Relaxed structures from a DFT study of the etch step (*Si)2(*SiH)Si(OH) + H2O(g) + H2O(g) → (*Si)(*SiH)Si(OH)2 + *SiH + H2O(g) (H2O breaking the Si-Si back bond, with a second H2O as the proton's relay) on Si(100)-(2×1), with one H on each dimer atom

They can include metastable forms and reference structures, such as a clean host or a free molecule. Learned potentials proposed many of the starting structures, and made any amorphous part.

A slab (H28O3Si56), relaxed in r2SCAN+rVV10 with the first 32 atoms held:
87
Lattice="10.8715 0 0 0 10.8715 0 0 0 27.5" pbc="T T F"
H 0.806 0.806 6.005
H 6.239 0.804 6
H 1.912 1.912 6.005
H 7.35 1.914 6
H 3.524 3.524 6.005
H 8.957 3.522 6
H 4.63 4.63 6.005
H 10.068 4.632 6
H 0.804 6.239 6
H 6.242 6.242 6.005
H 7.348 7.348 6.005
H 1.914 7.35 6
H 3.522 8.957 6
H 8.959 8.959 6.005
H 4.632 10.068 6
H 10.066 10.066 6.005
Si 0 0 6.928
Si 5.436 0 6.928
Si 2.718 2.718 6.928
Si 8.154 2.718 6.928
Si 0 5.436 6.928
Si 5.436 5.436 6.928
Si 2.718 8.154 6.928
Si 8.154 8.154 6.928
Si 4.077 1.359 8.287
Si 9.513 1.359 8.287
Si 1.359 4.077 8.287
Si 6.795 4.077 8.287
Si 4.077 6.795 8.287
Si 9.513 6.795 8.287
Si 1.359 9.513 8.287
Si 6.795 9.513 8.287
Si 8.131 0.023 9.643
Si 5.46 2.694 9.643
Si 10.849 2.742 9.643
Si 8.176 5.414 9.642
Si 2.695 5.458 9.645
Si 0.024 8.13 9.644
Si 5.411 8.176 9.643
Si 2.74 10.851 9.642
Si 1.362 1.364 10.919
Si 4.078 4.075 10.918
Si 6.791 6.792 10.918
Si 9.513 9.512 10.917
Si 6.796 1.358 11.084
Si 9.514 4.08 11.08
Si 1.36 6.794 11.085
Si 4.073 9.512 11.08
Si 0.002 0.002 12.231
Si 2.723 2.719 12.24
Si 5.437 5.429 12.237
Si 8.151 8.153 12.231
Si 8.159 2.72 12.479
Si 0.002 5.433 12.486
Si 2.721 8.151 12.485
Si 5.432 10.867 12.479
Si 9.592 1.288 13.72
Si 4.009 1.432 13.727
Si 1.44 4.004 13.733
Si 6.723 4.144 13.726
Si 4.148 6.708 13.727
Si 9.435 6.872 13.723
Si 6.864 9.434 13.72
Si 1.283 9.589 13.723
Si 2.212 0.509 14.94
Si 0.507 2.212 14.947
Si 4.941 3.216 14.946
Si 7.645 5.942 14.94
Si 5.939 7.644 14.942
Si 10.345 8.681 14.93
Si 8.645 10.379 14.931
Si 3.23 4.92 14.974
H 2.588 0.121 16.337
H 0.129 2.586 16.342
H 5.319 2.837 16.339
H 8.034 5.57 16.336
H 5.563 8.024 16.338
H 10.695 8.339 16.338
H 8.275 10.749 16.329
O 2.868 5.333 16.525
H 1.917 5.316 16.8
H 10.481 5.879 16.966
H 2.419 8.692 17.146
H 2.844 7.21 17.216
O 0.436 5.802 17.452
H 0.757 6.714 17.586
O 2.268 7.873 17.626

A slab (H28O3Si56), relaxed in r2SCAN+rVV10 with the first 32 atoms held:
87
Lattice="10.8715 0 0 0 10.8715 0 0 0 27.5" pbc="T T F"
H 0.806 0.806 6.005
H 6.239 0.804 6
H 1.912 1.912 6.005
H 7.35 1.914 6
H 3.524 3.524 6.005
H 8.957 3.522 6
H 4.63 4.63 6.005
H 10.068 4.632 6
H 0.804 6.239 6
H 6.242 6.242 6.005
H 7.348 7.348 6.005
H 1.914 7.35 6
H 3.522 8.957 6
H 8.959 8.959 6.005
H 4.632 10.068 6
H 10.066 10.066 6.005
Si 0 0 6.928
Si 5.436 0 6.928
Si 2.718 2.718 6.928
Si 8.154 2.718 6.928
Si 0 5.436 6.928
Si 5.436 5.436 6.928
Si 2.718 8.154 6.928
Si 8.154 8.154 6.928
Si 4.077 1.359 8.287
Si 9.513 1.359 8.287
Si 1.359 4.077 8.287
Si 6.795 4.077 8.287
Si 4.077 6.795 8.287
Si 9.513 6.795 8.287
Si 1.359 9.513 8.287
Si 6.795 9.513 8.287
Si 8.132 0.022 9.643
Si 5.459 2.694 9.642
Si 10.85 2.741 9.643
Si 8.174 5.415 9.642
Si 2.695 5.46 9.644
Si 0.025 8.13 9.644
Si 5.41 8.177 9.644
Si 2.739 10.85 9.643
Si 1.359 1.359 10.92
Si 4.079 4.077 10.916
Si 6.789 6.791 10.918
Si 9.517 9.514 10.919
Si 6.794 1.356 11.082
Si 9.514 4.081 11.079
Si 1.365 6.8 11.086
Si 4.068 9.508 11.083
Si 2.723 2.718 12.233
Si 5.43 5.434 12.24
Si 8.15 8.155 12.226
Si 0.011 10.863 12.241
Si 8.159 2.718 12.473
Si 0.005 5.439 12.48
Si 2.72 8.153 12.501
Si 5.428 10.866 12.477
Si 9.59 1.286 13.713
Si 4.004 1.432 13.723
Si 1.44 4.007 13.722
Si 6.723 4.142 13.716
Si 4.147 6.712 13.742
Si 9.439 6.876 13.717
Si 6.862 9.433 13.716
Si 1.29 9.585 13.752
Si 0.507 2.214 14.933
Si 4.945 3.21 14.941
Si 7.649 5.939 14.925
Si 5.947 7.641 14.942
Si 10.338 8.687 14.934
Si 8.638 10.381 14.928
Si 2.213 0.515 14.95
Si 3.234 4.909 14.966
H 0.121 2.596 16.328
H 5.322 2.832 16.336
H 8.038 5.558 16.322
H 5.61 8.015 16.348
H 8.265 10.754 16.325
H 2.59 0.172 16.354
O 2.561 8.08 16.371
H 10.646 8.34 16.356
O 2.844 5.317 16.525
H 2.837 7.174 16.598
H 10.342 5.152 16.674
H 1.883 5.285 16.74
H 0.066 6.563 16.793
O 0.231 5.635 17.012
H 3.059 8.656 16.956

A slab (H28O3Si56), relaxed in r2SCAN+rVV10 with the first 32 atoms held:
87
Lattice="10.8715 0 0 0 10.8715 0 0 0 27.5" pbc="T T F"
H 0.806 0.806 6.005
H 6.239 0.804 6
H 1.912 1.912 6.005
H 7.35 1.914 6
H 3.524 3.524 6.005
H 8.957 3.522 6
H 4.63 4.63 6.005
H 10.068 4.632 6
H 0.804 6.239 6
H 6.242 6.242 6.005
H 7.348 7.348 6.005
H 1.914 7.35 6
H 3.522 8.957 6
H 8.959 8.959 6.005
H 4.632 10.068 6
H 10.066 10.066 6.005
Si 0 0 6.928
Si 5.436 0 6.928
Si 2.718 2.718 6.928
Si 8.154 2.718 6.928
Si 0 5.436 6.928
Si 5.436 5.436 6.928
Si 2.718 8.154 6.928
Si 8.154 8.154 6.928
Si 4.077 1.359 8.287
Si 9.513 1.359 8.287
Si 1.359 4.077 8.287
Si 6.795 4.077 8.287
Si 4.077 6.795 8.287
Si 9.513 6.795 8.287
Si 1.359 9.513 8.287
Si 6.795 9.513 8.287
Si 8.133 0.02 9.643
Si 5.459 2.695 9.643
Si 10.85 2.744 9.641
Si 8.177 5.415 9.643
Si 2.694 5.459 9.646
Si 0.023 8.13 9.646
Si 5.411 8.174 9.641
Si 2.738 10.85 9.643
Si 1.359 1.364 10.918
Si 4.077 4.076 10.919
Si 6.793 6.795 10.917
Si 9.513 9.511 10.923
Si 6.798 1.358 11.078
Si 9.527 4.091 11.08
Si 1.356 6.793 11.09
Si 4.063 9.499 11.077
Si 0.006 0 12.234
Si 2.714 2.725 12.241
Si 5.433 5.437 12.236
Si 8.159 8.142 12.238
Si 8.171 2.726 12.461
Si 0.003 5.445 12.507
Si 2.708 8.148 12.498
Si 5.43 10.853 12.458
Si 9.591 1.298 13.709
Si 4.002 1.404 13.698
Si 6.753 4.159 13.702
Si 4.147 6.716 13.741
Si 6.856 9.432 13.706
Si 1.269 9.582 13.741
Si 1.437 4.01 13.754
Si 9.438 6.877 13.755
Si 2.21 0.503 14.936
Si 0.509 2.207 14.949
Si 4.987 3.17 14.88
Si 3.296 4.863 14.928
Si 5.947 7.64 14.939
Si 10.315 8.711 14.945
Si 8.622 10.401 14.914
Si 7.652 5.939 14.96
H 2.602 0.139 16.335
H 5.316 2.839 16.307
H 5.571 8.027 16.335
H 8.241 10.781 16.307
H 0.136 2.564 16.351
H 7.995 5.552 16.357
O 0.184 5.697 16.37
O 2.352 7.835 16.444
H 10.614 8.419 16.374
H 0.564 6.58 16.475
O 3.014 5.176 16.575
H 0.89 5.126 16.696
H 2.848 7.056 16.742
H 2.766 8.599 16.854
H 3.582 4.664 17.158

A slab (H28O3Si56), relaxed in r2SCAN+rVV10 with the first 32 atoms held:
87
Lattice="10.8715 0 0 0 10.8715 0 0 0 27.5" pbc="T T F"
H 0.806 0.806 6.005
H 6.239 0.804 6
H 1.912 1.912 6.005
H 7.35 1.914 6
H 3.524 3.524 6.005
H 8.957 3.522 6
H 4.63 4.63 6.005
H 10.068 4.632 6
H 0.804 6.239 6
H 6.242 6.242 6.005
H 7.348 7.348 6.005
H 1.914 7.35 6
H 3.522 8.957 6
H 8.959 8.959 6.005
H 4.632 10.068 6
H 10.066 10.066 6.005
Si 0 0 6.928
Si 5.436 0 6.928
Si 2.718 2.718 6.928
Si 8.154 2.718 6.928
Si 0 5.436 6.928
Si 5.436 5.436 6.928
Si 2.718 8.154 6.928
Si 8.154 8.154 6.928
Si 4.077 1.359 8.287
Si 9.513 1.359 8.287
Si 1.359 4.077 8.287
Si 6.795 4.077 8.287
Si 4.077 6.795 8.287
Si 9.513 6.795 8.287
Si 1.359 9.513 8.287
Si 6.795 9.513 8.287
Si 8.131 0.022 9.644
Si 5.46 2.694 9.643
Si 10.849 2.743 9.643
Si 8.176 5.414 9.643
Si 2.694 5.458 9.645
Si 0.024 8.13 9.644
Si 5.412 8.176 9.643
Si 2.74 10.85 9.642
Si 1.362 1.364 10.918
Si 4.078 4.075 10.918
Si 6.793 6.793 10.92
Si 9.512 9.51 10.92
Si 6.796 1.358 11.083
Si 9.516 4.083 11.081
Si 1.357 6.793 11.087
Si 4.073 9.511 11.079
Si 0 0.004 12.229
Si 2.723 2.718 12.239
Si 5.437 5.43 12.235
Si 8.156 8.147 12.238
Si 8.16 2.724 12.476
Si 0 5.436 12.494
Si 2.719 8.151 12.484
Si 5.434 10.864 12.476
Si 9.591 1.291 13.717
Si 4.011 1.428 13.722
Si 1.442 4.005 13.734
Si 6.728 4.149 13.723
Si 4.148 6.71 13.726
Si 9.436 6.869 13.743
Si 6.864 9.433 13.718
Si 1.279 9.589 13.721
Si 2.213 0.506 14.936
Si 0.509 2.21 14.943
Si 4.948 3.21 14.936
Si 5.939 7.644 14.941
Si 10.343 8.685 14.936
Si 8.645 10.382 14.927
Si 3.241 4.913 14.966
Si 7.643 5.94 14.953
H 2.585 0.118 16.334
H 0.133 2.576 16.342
H 5.319 2.838 16.334
H 5.556 8.028 16.333
H 10.691 8.371 16.35
H 8.277 10.753 16.326
H 8.007 5.562 16.351
O 2.878 5.305 16.53
H 1.923 5.252 16.774
O 0.341 5.759 17.141
H 2.224 8.58 17.15
H 2.762 7.138 17.255
H 0.701 6.619 17.44
O 2.149 7.772 17.665
H 10.739 5.385 17.889

A slab (H26O2Si56), relaxed in r2SCAN+rVV10 with the first 32 atoms held:
84
Lattice="10.8715 0 0 0 10.8715 0 0 0 27.5" pbc="T T F"
H 0.806 0.806 6.005
H 6.239 0.804 6
H 1.912 1.912 6.005
H 7.35 1.914 6
H 3.524 3.524 6.005
H 8.957 3.522 6
H 4.63 4.63 6.005
H 10.068 4.632 6
H 0.804 6.239 6
H 6.242 6.242 6.005
H 7.348 7.348 6.005
H 1.914 7.35 6
H 3.522 8.957 6
H 8.959 8.959 6.005
H 4.632 10.068 6
H 10.066 10.066 6.005
Si 0 0 6.928
Si 5.436 0 6.928
Si 2.718 2.718 6.928
Si 8.154 2.718 6.928
Si 0 5.436 6.928
Si 5.436 5.436 6.928
Si 2.718 8.154 6.928
Si 8.154 8.154 6.928
Si 4.077 1.359 8.287
Si 9.513 1.359 8.287
Si 1.359 4.077 8.287
Si 6.795 4.077 8.287
Si 4.077 6.795 8.287
Si 9.513 6.795 8.287
Si 1.359 9.513 8.287
Si 6.795 9.513 8.287
Si 8.13 0.028 9.641
Si 5.459 2.706 9.646
Si 10.854 2.736 9.634
Si 8.144 5.427 9.634
Si 2.7 5.462 9.645
Si 0.037 8.13 9.642
Si 5.411 8.171 9.655
Si 2.751 10.828 9.651
Si 1.371 1.351 10.907
Si 4.094 4.103 10.93
Si 9.525 9.517 10.9
Si 9.475 4.07 11.025
Si 6.768 6.786 10.954
Si 6.79 1.365 11.08
Si 1.376 6.797 11.092
Si 4.073 9.482 11.118
Si 2.74 2.719 12.206
Si 8.161 8.17 12.209
Si 0.018 10.864 12.226
Si 5.422 5.43 12.322
Si 10.8 5.446 12.39
Si 5.428 0.014 12.48
Si 8.167 2.721 12.469
Si 2.74 8.103 12.566
Si 1.307 3.958 13.563
Si 9.604 1.285 13.705
Si 4.002 1.464 13.729
Si 9.442 6.886 13.693
Si 6.91 9.484 13.687
Si 1.298 9.594 13.734
Si 6.772 4.145 13.756
Si 4.2 6.701 13.898
H 2.208 4.888 14.305
Si 2.214 0.528 14.945
Si 0.503 2.222 14.927
Si 6.042 7.726 14.942
Si 10.372 8.665 14.93
Si 8.683 10.381 14.929
Si 5.092 3.096 15.027
Si 7.693 5.972 14.955
Si 3.981 5.103 15.729
H 2.585 0.169 16.346
H 5.646 2.476 16.268
H 0.123 2.661 16.304
H 1.782 4.95 16.271
H 8.13 5.618 16.335
H 5.722 8.183 16.326
H 10.735 8.269 16.324
H 8.292 10.756 16.32
O 2.636 5.099 16.681
O 5.14 5.53 16.83
H 4.862 6.112 17.543

A slab (H26O2Si56), relaxed in r2SCAN+rVV10 with the first 32 atoms held:
84
Lattice="10.8715 0 0 0 10.8715 0 0 0 27.5" pbc="T T F"
H 0.806 0.806 6.005
H 6.239 0.804 6
H 1.912 1.912 6.005
H 7.35 1.914 6
H 3.524 3.524 6.005
H 8.957 3.522 6
H 4.63 4.63 6.005
H 10.068 4.632 6
H 0.804 6.239 6
H 6.242 6.242 6.005
H 7.348 7.348 6.005
H 1.914 7.35 6
H 3.522 8.957 6
H 8.959 8.959 6.005
H 4.632 10.068 6
H 10.066 10.066 6.005
Si 0 0 6.928
Si 5.436 0 6.928
Si 2.718 2.718 6.928
Si 8.154 2.718 6.928
Si 0 5.436 6.928
Si 5.436 5.436 6.928
Si 2.718 8.154 6.928
Si 8.154 8.154 6.928
Si 4.077 1.359 8.287
Si 9.513 1.359 8.287
Si 1.359 4.077 8.287
Si 6.795 4.077 8.287
Si 4.077 6.795 8.287
Si 9.513 6.795 8.287
Si 1.359 9.513 8.287
Si 6.795 9.513 8.287
Si 8.13 0.028 9.641
Si 5.459 2.706 9.645
Si 10.854 2.736 9.634
Si 8.144 5.427 9.634
Si 2.7 5.462 9.645
Si 0.038 8.13 9.642
Si 5.411 8.171 9.655
Si 2.75 10.829 9.651
Si 1.37 1.351 10.908
Si 4.094 4.102 10.93
Si 9.525 9.517 10.9
Si 9.475 4.071 11.025
Si 6.768 6.786 10.954
Si 6.79 1.365 11.08
Si 1.376 6.797 11.092
Si 4.073 9.482 11.118
Si 2.74 2.719 12.207
Si 8.161 8.17 12.209
Si 0.018 10.864 12.227
Si 5.423 5.429 12.323
Si 10.8 5.446 12.39
Si 5.428 0.015 12.48
Si 8.167 2.721 12.469
Si 2.741 8.102 12.567
Si 1.307 3.96 13.564
Si 9.605 1.286 13.706
Si 4.002 1.465 13.73
Si 9.443 6.886 13.693
Si 6.911 9.485 13.688
Si 1.298 9.594 13.735
Si 6.773 4.144 13.758
Si 4.202 6.702 13.899
H 2.209 4.892 14.302
Si 2.214 0.529 14.946
Si 0.503 2.223 14.929
Si 6.045 7.726 14.939
Si 10.373 8.665 14.931
Si 8.684 10.381 14.93
Si 5.093 3.096 15.029
Si 7.694 5.972 14.955
Si 3.986 5.104 15.732
H 2.585 0.171 16.347
H 5.648 2.473 16.269
H 0.121 2.661 16.305
H 1.786 4.968 16.275
H 8.131 5.621 16.335
H 5.722 8.181 16.324
H 10.735 8.269 16.325
H 8.292 10.756 16.321
O 2.642 5.109 16.685
O 5.153 5.523 16.829
H 4.902 6.159 17.506

A slab (H26O2Si56), relaxed in r2SCAN+rVV10 with the first 32 atoms held:
84
Lattice="10.8715 0 0 0 10.8715 0 0 0 27.5" pbc="T T F"
H 0.806 0.806 6.005
H 6.239 0.804 6
H 1.912 1.912 6.005
H 7.35 1.914 6
H 3.524 3.524 6.005
H 8.957 3.522 6
H 4.63 4.63 6.005
H 10.068 4.632 6
H 0.804 6.239 6
H 6.242 6.242 6.005
H 7.348 7.348 6.005
H 1.914 7.35 6
H 3.522 8.957 6
H 8.959 8.959 6.005
H 4.632 10.068 6
H 10.066 10.066 6.005
Si 0 0 6.928
Si 5.436 0 6.928
Si 2.718 2.718 6.928
Si 8.154 2.718 6.928
Si 0 5.436 6.928
Si 5.436 5.436 6.928
Si 2.718 8.154 6.928
Si 8.154 8.154 6.928
Si 4.077 1.359 8.287
Si 9.513 1.359 8.287
Si 1.359 4.077 8.287
Si 6.795 4.077 8.287
Si 4.077 6.795 8.287
Si 9.513 6.795 8.287
Si 1.359 9.513 8.287
Si 6.795 9.513 8.287
Si 2.726 0.009 9.636
Si 8.128 0.023 9.642
Si 5.449 2.694 9.643
Si 8.197 5.404 9.65
Si 2.692 5.454 9.644
Si 0.023 8.116 9.642
Si 5.418 8.172 9.635
Si 10.853 2.744 9.656
Si 4.057 4.064 10.929
Si 6.807 6.784 10.904
Si 9.507 9.5 10.901
Si 1.366 1.385 10.956
Si 4.083 9.548 11.027
Si 6.787 1.363 11.079
Si 9.541 4.078 11.118
Si 1.356 6.781 11.091
Si 5.437 5.423 12.204
Si 8.16 8.135 12.228
Si 10.856 10.862 12.212
Si 2.73 2.735 12.317
Si 2.71 8.219 12.395
Si 8.13 2.729 12.482
Si 5.435 10.855 12.469
Si 0.047 5.418 12.564
Si 4.184 6.832 13.576
Si 9.521 1.23 13.683
Si 6.682 4.154 13.732
Si 9.427 6.854 13.738
Si 6.857 9.406 13.711
Si 1.265 9.573 13.696
Si 4.015 1.383 13.751
Si 1.451 3.957 13.892
H 3.248 5.895 14.251
Si 2.189 0.457 14.943
Si 0.425 2.1 14.901
Si 7.616 5.942 14.949
Si 5.91 7.642 14.942
Si 10.358 8.649 14.936
Si 8.633 10.33 14.933
Si 5.042 3.069 15.03
Si 3.048 4.207 15.711
H 2.528 0.052 16.337
H 0.007 2.427 16.308
H 5.653 2.516 16.278
H 7.984 5.567 16.348
H 5.493 8.04 16.316
H 10.751 8.292 16.332
H 8.262 10.734 16.322
O 3.159 5.663 16.495
O 2.622 3.127 16.901
H 1.688 2.997 17.096
H 3.115 5.55 17.449

A slab (H26O2Si56), relaxed in r2SCAN+rVV10 with the first 32 atoms held:
84
Lattice="10.8715 0 0 0 10.8715 0 0 0 27.5" pbc="T T F"
H 0.806 0.806 6.006
H 6.239 0.804 6
H 1.912 1.912 6.006
H 7.35 1.914 6
H 3.524 3.524 6.006
H 8.957 3.522 6
H 4.63 4.63 6.006
H 10.068 4.632 6
H 0.804 6.239 6
H 6.242 6.242 6.006
H 7.348 7.348 6.006
H 1.914 7.35 6
H 3.522 8.957 6
H 8.959 8.959 6.006
H 4.632 10.068 6
H 10.066 10.066 6.006
Si 0 0 6.928
Si 5.436 0 6.928
Si 2.718 2.718 6.928
Si 8.154 2.718 6.928
Si 0 5.436 6.928
Si 5.436 5.436 6.928
Si 2.718 8.154 6.928
Si 8.154 8.154 6.928
Si 4.077 1.359 8.287
Si 9.513 1.359 8.287
Si 1.359 4.077 8.287
Si 6.795 4.077 8.287
Si 4.077 6.795 8.287
Si 9.513 6.795 8.287
Si 1.359 9.513 8.287
Si 6.795 9.513 8.287
Si 2.727 0.01 9.635
Si 8.126 0.024 9.642
Si 5.448 2.695 9.646
Si 2.692 5.454 9.645
Si 0.024 8.117 9.642
Si 5.418 8.172 9.635
Si 10.854 2.743 9.655
Si 8.197 5.404 9.651
Si 4.051 4.059 10.93
Si 6.803 6.784 10.908
Si 9.509 9.501 10.9
Si 1.368 1.386 10.955
Si 4.083 9.55 11.025
Si 6.789 1.364 11.08
Si 9.544 4.081 11.118
Si 1.356 6.778 11.092
Si 5.435 5.413 12.206
Si 8.161 8.136 12.226
Si 10.855 10.865 12.209
Si 2.724 2.732 12.323
Si 2.707 8.226 12.391
Si 8.14 2.725 12.48
Si 5.433 10.859 12.469
Si 0.051 5.414 12.566
Si 4.196 6.847 13.563
Si 9.542 1.244 13.688
Si 6.691 4.151 13.728
Si 9.432 6.856 13.734
Si 6.869 9.422 13.705
Si 1.268 9.583 13.694
Si 4.009 1.382 13.757
Si 1.453 3.954 13.899
H 3.267 5.945 14.307
Si 0.428 2.113 14.943
Si 7.626 5.94 14.944
Si 5.933 7.651 14.927
Si 10.36 8.654 14.93
Si 8.644 10.343 14.929
Si 2.182 0.461 14.956
Si 5.058 3.062 15.026
Si 3.052 4.175 15.728
H 2.536 0.025 16.336
H 10.84 2.433 16.326
H 5.678 2.51 16.268
H 7.984 5.569 16.345
H 3.228 6.371 16.277
H 5.493 8.03 16.303
H 10.755 8.291 16.325
H 8.269 10.735 16.32
O 3.06 5.518 16.683
O 2.619 3.016 16.828
H 2.058 3.303 17.555

A slab (H26O2Si56), relaxed in r2SCAN+rVV10 with the first 32 atoms held:
84
Lattice="10.8715 0 0 0 10.8715 0 0 0 27.5" pbc="T T F"
H 0.806 0.806 6.005
H 6.239 0.804 6
H 1.912 1.912 6.005
H 7.35 1.914 6
H 3.524 3.524 6.005
H 8.957 3.522 6
H 4.63 4.63 6.005
H 10.068 4.632 6
H 0.804 6.239 6
H 6.242 6.242 6.005
H 7.348 7.348 6.005
H 1.914 7.35 6
H 3.522 8.957 6
H 8.959 8.959 6.005
H 4.632 10.068 6
H 10.066 10.066 6.005
Si 0 0 6.928
Si 5.436 0 6.928
Si 2.718 2.718 6.928
Si 8.154 2.718 6.928
Si 0 5.436 6.928
Si 5.436 5.436 6.928
Si 2.718 8.154 6.928
Si 8.154 8.154 6.928
Si 4.077 1.359 8.287
Si 9.513 1.359 8.287
Si 1.359 4.077 8.287
Si 6.795 4.077 8.287
Si 4.077 6.795 8.287
Si 9.513 6.795 8.287
Si 1.359 9.513 8.287
Si 6.795 9.513 8.287
Si 8.13 0.026 9.641
Si 5.459 2.707 9.645
Si 10.854 2.735 9.635
Si 8.144 5.427 9.636
Si 2.698 5.463 9.645
Si 0.038 8.13 9.642
Si 2.751 10.826 9.649
Si 5.411 8.172 9.655
Si 1.37 1.346 10.904
Si 4.087 4.098 10.927
Si 9.527 9.517 10.901
Si 9.478 4.073 11.027
Si 6.766 6.786 10.955
Si 6.791 1.365 11.078
Si 1.374 6.798 11.094
Si 4.073 9.481 11.12
Si 2.729 2.717 12.202
Si 8.164 8.169 12.209
Si 0.018 10.866 12.229
Si 5.409 5.433 12.317
Si 10.809 5.439 12.398
Si 5.428 0.018 12.479
Si 8.173 2.717 12.467
Si 2.736 8.106 12.57
Si 1.331 3.973 13.579
Si 9.622 1.3 13.712
Si 3.999 1.467 13.726
Si 6.764 4.141 13.737
Si 9.461 6.897 13.694
Si 6.923 9.497 13.681
Si 1.3 9.602 13.739
Si 4.197 6.705 13.904
H 2.272 4.913 14.242
Si 0.517 2.247 14.943
Si 7.686 5.98 14.911
Si 6.036 7.745 14.925
Si 10.376 8.677 14.941
Si 8.691 10.396 14.93
Si 2.213 0.538 14.95
Si 5.08 3.115 15.018
Si 3.949 5.113 15.733
H 2.594 0.17 16.346
H 5.646 2.506 16.263
H 0.117 2.657 16.319
H 8.048 5.615 16.321
H 5.74 8.161 16.325
H 10.733 8.28 16.335
H 8.288 10.765 16.32
O 2.488 5.013 16.496
O 4.888 5.597 17.014
H 5.846 5.558 16.952
H 2.584 5.124 17.448
